Relaxed structures from a DFT study of these cases:
- methoxo(methyl)bis(methylcyclopentadienyl)hafnium adsorbed on a full inhibitor layer of trimethoxy(propyl)silane (bound by Si(nPr)(OMe)3 → SiC6H15O3* + ½ H2; 1.9 per nm²) on bare Ru(0001)
- the reaction Hf(MeCp)2Me(OMe) → C14H19HfO* + H* (by C-H scission; Hf(MeCp)2Me(OMe) = methoxo(methyl)bis(methylcyclopentadienyl)hafnium) at a full inhibitor layer of trimethoxy(propyl)silane (bound by Si(nPr)(OMe)3 → SiC6H15O3* + ½ H2; 1.9 per nm²) on bare Ru(0001)
- the reaction [C6H15O3Si]* + Hf(MeCp)2Me(OMe) → Me* + [C6H15O3Si]Hf(MeCp)2(OMe)* (Hf(MeCp)2Me(OMe) = methoxo(methyl)bis(methylcyclopentadienyl)hafnium) at a full inhibitor layer of trimethoxy(propyl)silane (bound by Si(nPr)(OMe)3 → SiC6H15O3* + ½ H2; 1.9 per nm²) on bare Ru(0001)
- the reaction Hf(MeCp)2Me(OMe) → Hf(MeCp)2(OMe)* + Me* (Hf(MeCp)2Me(OMe) = methoxo(methyl)bis(methylcyclopentadienyl)hafnium) at a full inhibitor layer of trimethoxy(propyl)silane (bound by Si(nPr)(OMe)3 → SiC6H15O3* + ½ H2; 1.9 per nm²) on bare Ru(0001)
- methoxo(methyl)bis(methylcyclopentadienyl)hafnium adsorbed on a full inhibitor layer of trimethoxy(propyl)silane (bound by Si(nPr)(OMe)3 → SiC6H15O3* + ½ H2; 1.9 per nm²), less one molecule per cell, on bare Ru(0001)
- the reaction Hf(MeCp)2Me(OMe) → C14H19HfO* + H* (by C-H scission; Hf(MeCp)2Me(OMe) = methoxo(methyl)bis(methylcyclopentadienyl)hafnium) at a full inhibitor layer of trimethoxy(propyl)silane (bound by Si(nPr)(OMe)3 → SiC6H15O3* + ½ H2; 1.9 per nm²), less one molecule per cell, on bare Ru(0001)

They can include metastable forms and reference structures, such as a clean host or a free molecule. Learned potentials proposed many of the starting structures, and made any amorphous part.

A slab (C18H45O9Ru100Si3), relaxed in r2SCAN+rVV10 with the first 50 atoms held:
175
Lattice="13.485 0 0 -6.7425 11.6784 0 0 0 27.5" pbc="T T F"
Ru 0 1.557 6
Ru 2.697 1.557 6
Ru 5.394 1.557 6
Ru 8.091 1.557 6
Ru 10.788 1.557 6
Ru -1.349 3.893 6
Ru 1.348 3.893 6
Ru 4.045 3.893 6
Ru 6.742 3.893 6
Ru 9.439 3.893 6
Ru -2.697 6.229 6
Ru 0 6.229 6
Ru 2.697 6.229 6
Ru 5.394 6.229 6
Ru 8.091 6.229 6
Ru -4.046 8.564 6
Ru -1.349 8.564 6
Ru 1.348 8.564 6
Ru 4.045 8.564 6
Ru 6.742 8.564 6
Ru -5.394 10.9 6
Ru -2.697 10.9 6
Ru 0 10.9 6
Ru 2.697 10.9 6
Ru 5.394 10.9 6
Ru 1.348 0.779 8.126
Ru 4.045 0.779 8.126
Ru 6.742 0.779 8.126
Ru 9.439 0.779 8.126
Ru 12.136 0.779 8.126
Ru 0 3.114 8.126
Ru 2.697 3.114 8.126
Ru 5.394 3.114 8.126
Ru 8.091 3.114 8.126
Ru 10.788 3.114 8.126
Ru -1.349 5.45 8.126
Ru 1.348 5.45 8.126
Ru 4.045 5.45 8.126
Ru 6.742 5.45 8.126
Ru 9.439 5.45 8.126
Ru -2.697 7.786 8.126
Ru 0 7.786 8.126
Ru 2.697 7.786 8.126
Ru 5.394 7.786 8.126
Ru 8.091 7.786 8.126
Ru -4.046 10.121 8.126
Ru -1.349 10.121 8.126
Ru 1.348 10.121 8.126
Ru 4.045 10.121 8.126
Ru 6.742 10.121 8.126
Ru 2.689 1.559 10.244
Ru 5.404 1.554 10.25
Ru -1.348 3.893 10.249
Ru 4.042 3.893 10.245
Ru -2.694 6.224 10.24
Ru 5.392 6.229 10.246
Ru -1.347 8.573 10.246
Ru 4.043 8.563 10.246
Ru -2.694 10.901 10.247
Ru -0.003 1.553 10.251
Ru 8.091 1.555 10.254
Ru 10.791 1.557 10.258
Ru 1.345 3.898 10.263
Ru 6.74 3.892 10.259
Ru 9.44 3.895 10.255
Ru -0.001 6.223 10.255
Ru 2.696 6.227 10.258
Ru 8.088 6.241 10.258
Ru -4.06 8.568 10.267
Ru 1.348 8.56 10.253
Ru 6.745 8.565 10.251
Ru -5.392 10.898 10.267
Ru 0.008 10.909 10.258
Ru 2.694 10.901 10.266
Ru 5.394 10.905 10.254
Ru 1.35 0.797 12.28
Ru 4.018 0.807 12.272
Ru 9.466 0.799 12.348
Ru 12.137 0.771 12.275
Ru -0.009 3.089 12.337
Ru 2.723 3.093 12.281
Ru 5.362 3.132 12.299
Ru 8.097 3.14 12.289
Ru 10.767 3.119 12.282
Ru 4.07 5.45 12.296
Ru 6.735 5.423 12.312
Ru 9.424 5.416 12.285
Ru 1.382 5.462 12.348
Ru -2.684 7.796 12.277
Ru 0.002 7.799 12.273
Ru 2.736 7.78 12.284
Ru 5.356 7.772 12.28
Ru -4.024 10.144 12.338
Ru -1.339 10.113 12.272
Ru 1.364 10.078 12.337
Ru 4.059 10.11 12.274
Ru 6.713 10.133 12.347
Ru 6.717 0.796 12.365
Ru -1.383 5.471 12.354
Ru 8.07 7.747 12.366
H -2.305 7.736 14.369
C 6.431 0.604 14.522
C -1.52 5.698 14.517
C 8.176 7.486 14.527
O 9.406 0.746 14.629
O -0.122 3.158 14.622
H 6.976 5.655 14.561
H -0.575 7.646 14.636
O -4.101 10.104 14.603
O 1.412 10.072 14.593
H -0.989 11.413 14.598
H 3.641 0.211 14.725
H 5.07 2.291 14.677
O 1.329 5.47 14.661
H 9.178 7.081 14.732
H 2.227 8.2 14.746
O 6.74 10.052 14.672
H -2.455 5.209 14.83
H 4.916 9.07 14.82
H 7.441 3.195 14.882
C -1.525 7.165 14.935
H 0.247 1.175 14.973
H 1.683 2.214 15.035
H 3.259 6.067 14.998
H 11.236 1.536 15.086
Si -0.097 4.756 15.121
Si 8.097 9.189 15.139
Si 1.278 11.648 15.118
H 9.889 2.689 15.158
C 7.145 6.563 15.185
H 6.159 7.043 15.23
H 4.902 10.805 15.191
C 5.84 1.791 15.292
C 0.626 2.146 15.312
H 2.98 4.339 15.252
C 5.469 9.878 15.313
C 10.194 1.663 15.393
C 2.554 5.336 15.402
C 1.907 9.009 15.413
C -3.623 11.199 15.392
C 6.851 2.833 15.737
H 2.293 0.06 15.858
H 2.754 9.343 16.016
H 1.108 8.645 16.066
H 5.303 1.426 16.182
H 6.346 3.7 16.162
H -2.939 10.827 16.16
H 0.509 2.257 16.392
C -1.789 7.466 16.41
H 5.601 9.643 16.372
H 10.069 1.457 16.457
H 7.543 2.441 16.49
H 8.464 5.448 16.487
H 2.36 5.518 16.46
C 7.585 6.096 16.572
H -1.817 8.547 16.583
H -2.753 7.057 16.724
O 0.068 4.657 16.766
O 8.105 9.286 16.784
O 1.493 11.594 16.755
H -1.007 7.037 17.042
H 6.802 5.531 17.082
H -0.402 10.776 17.106
H -6.279 11.15 17.106
H 7.851 6.951 17.195
H -1.313 3.167 17.255
H -1.87 4.832 17.509
C -1 4.172 17.565
C -5.75 10.35 17.639
C 0.443 11.234 17.635
H -4.861 10.776 18.111
H 6.82 0.44 18.164
H 7.079 9.965 18.424
H 0.822 10.516 18.366
H -0.658 4.124 18.6

A slab (C32H65HfO10Ru100Si3, net moment 1 μB), relaxed in r2SCAN+rVV10 with the first 50 atoms held:
211
Lattice="13.485 0 0 -6.7425 11.6784 0 0 0 30" pbc="T T F"
Ru 0 1.557 6
Ru 2.697 1.557 6
Ru 5.394 1.557 6
Ru 8.091 1.557 6
Ru 10.788 1.557 6
Ru -1.349 3.893 6
Ru 1.348 3.893 6
Ru 4.045 3.893 6
Ru 6.742 3.893 6
Ru 9.439 3.893 6
Ru -2.697 6.229 6
Ru 0 6.229 6
Ru 2.697 6.229 6
Ru 5.394 6.229 6
Ru 8.091 6.229 6
Ru -4.046 8.564 6
Ru -1.349 8.564 6
Ru 1.348 8.564 6
Ru 4.045 8.564 6
Ru 6.742 8.564 6
Ru -5.394 10.9 6
Ru -2.697 10.9 6
Ru 0 10.9 6
Ru 2.697 10.9 6
Ru 5.394 10.9 6
Ru 1.348 0.779 8.126
Ru 4.045 0.779 8.126
Ru 6.742 0.779 8.126
Ru 9.439 0.779 8.126
Ru 12.136 0.779 8.126
Ru 0 3.114 8.126
Ru 2.697 3.114 8.126
Ru 5.394 3.114 8.126
Ru 8.091 3.114 8.126
Ru 10.788 3.114 8.126
Ru -1.349 5.45 8.126
Ru 1.348 5.45 8.126
Ru 4.045 5.45 8.126
Ru 6.742 5.45 8.126
Ru 9.439 5.45 8.126
Ru -2.697 7.786 8.126
Ru 0 7.786 8.126
Ru 2.697 7.786 8.126
Ru 5.394 7.786 8.126
Ru 8.091 7.786 8.126
Ru -4.046 10.121 8.126
Ru -1.349 10.121 8.126
Ru 1.348 10.121 8.126
Ru 4.045 10.121 8.126
Ru 6.742 10.121 8.126
Ru 2.692 1.558 10.242
Ru 5.403 1.556 10.248
Ru 8.088 1.56 10.248
Ru -1.348 3.894 10.25
Ru 4.043 3.893 10.238
Ru -2.688 6.226 10.247
Ru 5.395 6.229 10.248
Ru 4.039 8.56 10.247
Ru 6.742 8.568 10.234
Ru 5.396 10.902 10.227
Ru -0.003 1.558 10.257
Ru 10.784 1.562 10.261
Ru 1.345 3.897 10.261
Ru 6.743 3.89 10.251
Ru 9.444 3.897 10.259
Ru 0 6.22 10.264
Ru 2.699 6.23 10.256
Ru 8.088 6.247 10.252
Ru -4.059 8.564 10.261
Ru -1.35 8.571 10.256
Ru 1.346 8.559 10.256
Ru -5.39 10.894 10.262
Ru -2.699 10.897 10.254
Ru 0.008 10.911 10.26
Ru 2.69 10.903 10.268
Ru 1.374 0.789 12.278
Ru 4.011 0.805 12.271
Ru 9.416 0.819 12.342
Ru 12.135 0.761 12.311
Ru 0.003 3.088 12.329
Ru 2.73 3.093 12.275
Ru 5.368 3.133 12.283
Ru 8.095 3.131 12.284
Ru 10.767 3.123 12.288
Ru 6.738 5.429 12.31
Ru 9.425 5.426 12.283
Ru 1.403 5.454 12.339
Ru 4.074 5.452 12.29
Ru -2.686 7.799 12.27
Ru 0 7.79 12.288
Ru 2.741 7.782 12.28
Ru 5.374 7.762 12.283
Ru -4.051 10.115 12.347
Ru -1.344 10.119 12.28
Ru 1.363 10.075 12.333
Ru 4.072 10.105 12.312
Ru 6.71 10.136 12.322
Ru 6.697 0.797 12.369
Ru -1.362 5.467 12.375
Ru 8.078 7.745 12.364
C 5.333 10.942 13.991
H 12.012 0.323 14.358
H 7.152 5.362 14.376
C 8.43 7.16 14.426
H 4.402 10.45 14.37
C 6.26 0.449 14.476
H 9.429 6.672 14.476
H -0.313 7.627 14.478
H 6.176 10.468 14.522
H -1.06 11.176 14.493
O -0.02 3.111 14.611
O 1.472 5.413 14.621
C -1.34 5.707 14.551
H -2.064 7.759 14.585
O -4.155 9.933 14.631
O 1.39 10.045 14.585
O 9.276 0.766 14.662
H 4.638 1.865 14.733
H 3.19 0.201 14.79
H 0.55 1.153 14.841
H 2.187 8.174 14.783
H 6.808 3.163 14.866
H -2.288 5.288 14.917
H 3.383 6.091 14.91
H 10.821 2.058 15.038
C -1.207 7.174 14.971
H 1.851 2.326 15.114
Si 0.056 4.707 15.12
C 7.427 6.193 15.077
Si 1.151 11.615 15.084
H 9.209 2.775 15.204
H 3.171 4.358 15.213
C 5.503 1.497 15.307
C 0.787 2.126 15.28
C 2.712 5.343 15.343
H 6.479 6.694 15.285
C 9.804 1.879 15.399
Si -4.916 8.68 15.43
C 2.072 9.076 15.391
C -3.711 11.022 15.446
C 6.327 2.697 15.734
H 3.058 9.439 15.693
H -2.775 10.754 15.943
H 8.84 4.879 16.041
O 7.177 9.371 15.954
H 5.088 1.028 16.211
H 5.694 3.453 16.204
H 5.35 8.436 16.166
H -4.471 11.273 16.192
H 0.565 2.129 16.347
C 7.992 5.51 16.324
H 1.472 8.85 16.276
H 2.527 5.546 16.399
H 9.813 1.645 16.466
H 7.107 2.423 16.453
C -1.086 7.463 16.468
H -1.086 8.541 16.647
O 0.308 4.589 16.75
O 1.289 11.586 16.737
H 7.255 4.882 16.823
O -4.021 8.381 16.782
C 6.185 8.786 16.783
H -0.17 7.038 16.884
H 12.064 0.815 17.033
H 8.366 6.246 17.039
H -1.944 7.051 17.002
H -0.575 10.671 16.98
H -1.116 3.193 17.385
H 6.576 7.938 17.355
H 5.82 9.545 17.477
C -0.737 4.195 17.621
H -1.578 4.893 17.573
C 0.25 11.088 17.566
H 1.433 0.426 17.986
C 11.975 0.379 18.018
C -4.093 9.024 18.037
H 3.167 11.218 17.99
H 9.758 3.779 18.094
H -5.009 9.613 18.147
H 6.598 0.215 18.192
H -3.233 9.689 18.174
H 0.648 10.3 18.212
H 8.492 1.424 18.296
C 4.107 11.335 18.509
H -0.354 4.179 18.644
H 0.897 1.923 18.738
H -4.069 8.266 18.825
C 0.915 0.837 18.856
C 13.026 0.26 18.974
C 9.55 3.247 19.012
C 8.829 2.026 19.124
H 1.512 0.608 19.738
C 4.432 10.838 19.794
H -2.324 5.337 19.887
Hf 11.145 1.627 19.965
C 5.781 11.201 20.064
C 9.813 3.728 20.327
H 3.796 10.243 20.431
C 8.709 1.714 20.495
C 10.492 5.008 20.683
H 9.756 5.802 20.845
H 8.233 0.84 20.914
H 0.896 3.415 20.933
O -0.969 2.561 20.966
H 6.323 10.989 20.975
C 9.311 2.768 21.233
C 0.254 2.802 21.578
H -2.405 4.903 21.595
H 0.789 1.868 21.794
H 9.397 2.819 22.309
H 0.115 3.339 22.523

A slab (C32H65HfO10Ru100Si3), relaxed in r2SCAN+rVV10 with the first 50 atoms held:
211
Lattice="13.485 0 0 -6.7425 11.6784 0 0 0 30" pbc="T T F"
Ru 0 1.557 6
Ru 2.697 1.557 6
Ru 5.394 1.557 6
Ru 8.091 1.557 6
Ru 10.788 1.557 6
Ru -1.349 3.893 6
Ru 1.348 3.893 6
Ru 4.045 3.893 6
Ru 6.742 3.893 6
Ru 9.439 3.893 6
Ru -2.697 6.229 6
Ru 0 6.229 6
Ru 2.697 6.229 6
Ru 5.394 6.229 6
Ru 8.091 6.229 6
Ru -4.046 8.564 6
Ru -1.349 8.564 6
Ru 1.348 8.564 6
Ru 4.045 8.564 6
Ru 6.742 8.564 6
Ru -5.394 10.9 6
Ru -2.697 10.9 6
Ru 0 10.9 6
Ru 2.697 10.9 6
Ru 5.394 10.9 6
Ru 1.348 0.779 8.126
Ru 4.045 0.779 8.126
Ru 6.742 0.779 8.126
Ru 9.439 0.779 8.126
Ru 12.136 0.779 8.126
Ru 0 3.114 8.126
Ru 2.697 3.114 8.126
Ru 5.394 3.114 8.126
Ru 8.091 3.114 8.126
Ru 10.788 3.114 8.126
Ru -1.349 5.45 8.126
Ru 1.348 5.45 8.126
Ru 4.045 5.45 8.126
Ru 6.742 5.45 8.126
Ru 9.439 5.45 8.126
Ru -2.697 7.786 8.126
Ru 0 7.786 8.126
Ru 2.697 7.786 8.126
Ru 5.394 7.786 8.126
Ru 8.091 7.786 8.126
Ru -4.046 10.121 8.126
Ru -1.349 10.121 8.126
Ru 1.348 10.121 8.126
Ru 4.045 10.121 8.126
Ru 6.742 10.121 8.126
Ru 2.69 1.557 10.218
Ru 5.402 1.556 10.242
Ru 5.387 6.232 10.238
Ru -1.348 8.563 10.242
Ru 4.045 8.565 10.246
Ru -2.691 10.898 10.245
Ru 0.005 10.907 10.246
Ru -0.005 1.553 10.253
Ru 8.091 1.555 10.251
Ru 10.791 1.557 10.259
Ru -1.348 3.9 10.261
Ru 1.341 3.896 10.251
Ru 4.044 3.9 10.25
Ru 6.739 3.892 10.255
Ru 9.446 3.897 10.252
Ru -2.685 6.223 10.251
Ru -0.007 6.224 10.257
Ru 2.696 6.229 10.251
Ru 8.093 6.239 10.256
Ru -4.055 8.561 10.264
Ru 1.346 8.565 10.259
Ru 6.748 8.564 10.261
Ru -5.398 10.895 10.265
Ru 2.693 10.897 10.262
Ru 5.391 10.9 10.251
Ru 1.355 0.803 12.305
Ru 4.025 0.798 12.279
Ru 9.464 0.801 12.337
Ru 12.139 0.774 12.275
Ru -0.031 3.105 12.324
Ru 2.7 3.099 12.316
Ru 5.394 3.145 12.291
Ru 8.104 3.147 12.282
Ru 10.78 3.118 12.287
Ru 6.734 5.422 12.293
Ru 9.43 5.42 12.288
Ru 1.37 5.464 12.293
Ru 4.035 5.458 12.3
Ru -2.669 7.79 12.28
Ru 0 7.783 12.285
Ru 2.712 7.761 12.294
Ru 5.345 7.78 12.287
Ru -4.01 10.095 12.33
Ru -1.348 10.096 12.265
Ru 1.332 10.098 12.333
Ru 4.059 10.11 12.277
Ru 6.711 0.821 12.352
Ru 8.074 7.74 12.372
Ru 6.706 10.132 12.351
Ru -1.338 5.458 12.453
C 2.728 1.534 14.003
H 1.886 0.92 14.384
H 3.656 1.031 14.355
C 6.419 0.877 14.517
H 2.701 2.525 14.496
H 5.315 2.774 14.495
C 8.001 7.46 14.546
H 5.665 0.092 14.627
O 9.39 0.782 14.617
H 1.61 4.508 14.566
H 6.728 5.704 14.564
H -2.083 7.651 14.646
O -4.035 10.032 14.616
O 1.263 10.214 14.605
H -2.585 5.247 14.733
C -1.527 5.571 14.689
H 5.848 7.208 14.675
O 6.834 10.136 14.702
H 11.12 1.794 14.849
H 8.91 6.906 14.83
H 3.132 9.335 14.772
H -1.994 9.906 14.838
H -0.261 0.941 14.868
O -0.229 2.974 14.985
H 7.684 3.394 14.964
C 6.764 6.711 15.038
H 4.922 10.802 14.964
Si 7.948 0.128 15.098
H 1.695 6.217 15.077
H -0.423 7.397 15.068
H 1.743 8.31 15.134
Si 8.124 9.164 15.124
C 5.928 2.158 15.197
C 10.153 1.741 15.342
H 9.684 2.726 15.281
C -1.433 6.996 15.252
C 2.154 9.313 15.263
C 1.782 5.185 15.416
C -2.872 10.191 15.43
H 5.196 9.141 15.529
C 5.63 10.142 15.474
C -0.119 1.709 15.634
Si -0.706 4.345 15.75
H -2.788 11.235 15.742
C 7.009 3.06 15.765
H 2.787 4.99 15.797
H 5.218 1.9 16.001
H 0.875 1.589 16.065
H 6.578 3.96 16.205
H -2.94 9.554 16.311
H 2.242 9.574 16.318
H 10.247 1.422 16.383
H -0.865 1.603 16.42
H 7.597 2.551 16.535
O 0.785 4.923 16.471
H 5.83 10.514 16.483
C 6.644 6.513 16.552
H 3.294 7.181 16.585
O 8.156 0.079 16.749
H 10.061 4.564 16.701
C -1.812 7.18 16.725
H 2.401 2.522 16.8
H 5.762 5.907 16.787
O -5.281 9.219 16.782
H -2.885 7.026 16.876
H -5.276 11.305 16.9
H 7.525 6.002 16.953
O -1.502 3.849 17.1
H 6.555 7.469 17.072
H -1.575 8.192 17.07
H 0.741 7.86 17.162
H -0.051 10.357 17.26
H -1.277 6.488 17.383
H 4.489 4.027 17.481
C 10.671 4.181 17.524
C -5.218 10.41 17.533
H 6.26 0.379 17.557
C 2.841 7.204 17.567
C 0.343 11.335 17.572
C 2.593 2.895 17.797
H 10.196 3.281 17.921
C 1.498 7.575 17.875
C 3.702 3.706 18.149
H -4.279 10.457 18.096
H 7.438 10.432 18.247
H -2.774 4.941 18.307
H -0.283 2.349 18.539
Hf 1.691 5.147 18.455
H 0.676 0.879 18.625
H 0.712 11.243 18.596
C 3.487 6.895 18.773
H 4.514 6.583 18.87
C 1.809 2.662 18.953
C 0.548 1.868 19.06
C 1.328 7.529 19.272
O 0.034 5.015 19.419
C 3.608 3.979 19.533
H -0.801 7.628 19.48
C 2.543 7.049 19.827
H -1.507 3.773 19.947
C 2.44 3.351 20.021
C 0.1 7.903 20.028
H 0.267 1.742 20.107
H 4.306 4.557 20.118
H 0.075 8.983 20.195
C -0.841 4.524 20.382
H -1.454 5.335 20.791
H 2.731 6.89 20.88
H 2.08 3.381 21.041
H 0.073 7.413 21.002
H -0.295 4.055 21.21

A slab (C32H65HfO10Ru100Si3), relaxed in r2SCAN+rVV10 with the first 50 atoms held:
211
Lattice="13.485 0 0 -6.7425 11.6784 0 0 0 30" pbc="T T F"
Ru 0 1.557 6
Ru 2.697 1.557 6
Ru 5.394 1.557 6
Ru 8.091 1.557 6
Ru 10.788 1.557 6
Ru -1.349 3.893 6
Ru 1.348 3.893 6
Ru 4.045 3.893 6
Ru 6.742 3.893 6
Ru 9.439 3.893 6
Ru -2.697 6.229 6
Ru 0 6.229 6
Ru 2.697 6.229 6
Ru 5.394 6.229 6
Ru 8.091 6.229 6
Ru -4.046 8.564 6
Ru -1.349 8.564 6
Ru 1.348 8.564 6
Ru 4.045 8.564 6
Ru 6.742 8.564 6
Ru -5.394 10.9 6
Ru -2.697 10.9 6
Ru 0 10.9 6
Ru 2.697 10.9 6
Ru 5.394 10.9 6
Ru 1.348 0.779 8.126
Ru 4.045 0.779 8.126
Ru 6.742 0.779 8.126
Ru 9.439 0.779 8.126
Ru 12.136 0.779 8.126
Ru 0 3.114 8.126
Ru 2.697 3.114 8.126
Ru 5.394 3.114 8.126
Ru 8.091 3.114 8.126
Ru 10.788 3.114 8.126
Ru -1.349 5.45 8.126
Ru 1.348 5.45 8.126
Ru 4.045 5.45 8.126
Ru 6.742 5.45 8.126
Ru 9.439 5.45 8.126
Ru -2.697 7.786 8.126
Ru 0 7.786 8.126
Ru 2.697 7.786 8.126
Ru 5.394 7.786 8.126
Ru 8.091 7.786 8.126
Ru -4.046 10.121 8.126
Ru -1.349 10.121 8.126
Ru 1.348 10.121 8.126
Ru 4.045 10.121 8.126
Ru 6.742 10.121 8.126
Ru 2.692 1.556 10.219
Ru 5.401 1.553 10.246
Ru 1.343 3.898 10.248
Ru 2.697 6.228 10.245
Ru 5.386 6.233 10.235
Ru -1.348 8.563 10.245
Ru 4.043 8.567 10.243
Ru 0.003 10.901 10.247
Ru 5.389 10.903 10.247
Ru -0.005 1.553 10.254
Ru 8.09 1.553 10.251
Ru 10.789 1.557 10.261
Ru -1.346 3.901 10.262
Ru 4.044 3.897 10.251
Ru 6.741 3.892 10.253
Ru 9.444 3.898 10.251
Ru -2.684 6.223 10.252
Ru -0.002 6.226 10.256
Ru 8.094 6.241 10.256
Ru -4.055 8.56 10.268
Ru 1.344 8.564 10.255
Ru 6.747 8.564 10.26
Ru -5.398 10.897 10.265
Ru -2.692 10.898 10.251
Ru 2.692 10.899 10.264
Ru 1.355 0.804 12.309
Ru 4.026 0.796 12.288
Ru 9.465 0.804 12.342
Ru 12.14 0.783 12.276
Ru -0.026 3.11 12.324
Ru 2.696 3.104 12.321
Ru 5.393 3.143 12.29
Ru 8.115 3.148 12.276
Ru 10.786 3.111 12.286
Ru 6.738 5.428 12.293
Ru 9.428 5.418 12.283
Ru 1.365 5.466 12.291
Ru 4.041 5.459 12.287
Ru -2.667 7.787 12.288
Ru -0.006 7.78 12.288
Ru 2.713 7.768 12.29
Ru 5.339 7.778 12.279
Ru -4.019 10.095 12.334
Ru -1.35 10.099 12.272
Ru 1.335 10.09 12.334
Ru 4.051 10.107 12.275
Ru 6.704 10.136 12.346
Ru 6.715 0.802 12.352
Ru 8.059 7.746 12.374
Ru -1.329 5.462 12.454
C 2.732 1.548 14.005
H 1.888 0.939 14.395
H 3.665 1.079 14.385
H 5.426 2.836 14.43
C 6.502 0.944 14.518
H 2.677 2.559 14.461
H 6.689 5.689 14.477
H -2.632 7.424 14.545
C 7.937 7.47 14.553
O -4.091 10.014 14.621
O 1.261 10.193 14.602
H 5.639 0.31 14.748
O 9.422 0.766 14.662
H 2.243 4.694 14.672
H -2.556 4.883 14.675
C -1.641 5.507 14.678
O 6.757 10.145 14.653
H 8.863 6.939 14.801
H 5.8 7.152 14.823
H 2.722 8.758 14.841
H -2.052 9.839 14.834
H -0.366 1.035 14.935
H 10.881 2.167 14.89
H 7.113 3.005 14.857
H 2.042 6.425 14.944
C 6.244 2.357 15.031
O -0.209 3.06 14.997
C 6.751 6.648 15.048
H 4.94 9.193 15.003
Si 7.974 0.091 15.12
Si 8.04 9.18 15.125
H 4.917 10.96 15.061
C -1.983 6.878 15.262
H -1.085 7.507 15.318
C 5.496 10.075 15.336
C 9.962 1.862 15.398
H 9.273 2.714 15.393
C 2.134 5.462 15.447
H 1.088 8.309 15.369
C 1.821 9.119 15.353
C -2.916 10.191 15.412
Si -0.46 4.541 15.633
H -2.794 11.251 15.641
C -0.138 1.809 15.674
H 0.869 1.642 16.056
H 3.017 5.451 16.087
O 0.962 5.204 16.248
H -2.992 9.633 16.346
H 10.161 1.538 16.422
H 2.062 9.447 16.366
H 5.656 10.035 16.418
H -0.856 1.757 16.496
C 5.807 2.46 16.491
H 9.928 6.132 16.546
C 6.794 6.263 16.528
H 2.492 3.097 16.639
C -2.705 6.812 16.608
H 4.947 1.813 16.692
H 5.519 3.484 16.737
H 7.642 5.602 16.732
O 8.168 0.021 16.77
H 5.883 5.727 16.814
O 8.074 9.335 16.783
H -4.883 11.363 16.788
H 10.682 3.752 16.88
H -3.097 7.778 16.932
H -0.566 11.162 17.121
H 6.615 2.165 17.165
H 6.897 7.146 17.163
H -0.076 7.677 17.229
O -0.854 4.282 17.305
H 2.573 7.23 17.347
H -2.042 6.442 17.39
C -5.344 10.597 17.422
C 0.411 11.196 17.619
C 2.423 3.207 17.711
C -2.131 3.797 17.736
H 7.139 10.945 17.699
H 0.664 10.186 17.957
H 3.939 4.771 18.148
C 0.482 7.414 18.114
H 11.473 2.808 18.18
C 1.882 7.172 18.172
H 0.819 1.754 18.272
H -4.748 10.504 18.335
H 7.062 0.165 18.495
C 3.176 4.093 18.498
H -2.546 4.476 18.478
C 1.544 2.496 18.569
Hf 0.831 4.956 18.646
H -1.866 8.395 19.22
C -0.053 7.289 19.412
C 2.209 6.884 19.509
H -2.13 6.72 19.665
C -1.465 7.572 19.813
C 1.794 2.899 19.899
C 2.767 3.918 19.853
O -0.538 4.45 19.949
H 3.197 6.673 19.885
C 1.017 6.914 20.268
H 3.176 4.426 20.714
H 0.133 2.021 20.918
H -2.367 4.647 20.857
H -1.517 7.852 20.866
C 1.16 2.328 21.117
C -1.296 4.612 21.098
H 0.937 6.729 21.33
H 1.715 1.446 21.449
H -1.047 5.539 21.63
H -1.144 3.777 21.792
H 1.153 3.044 21.939
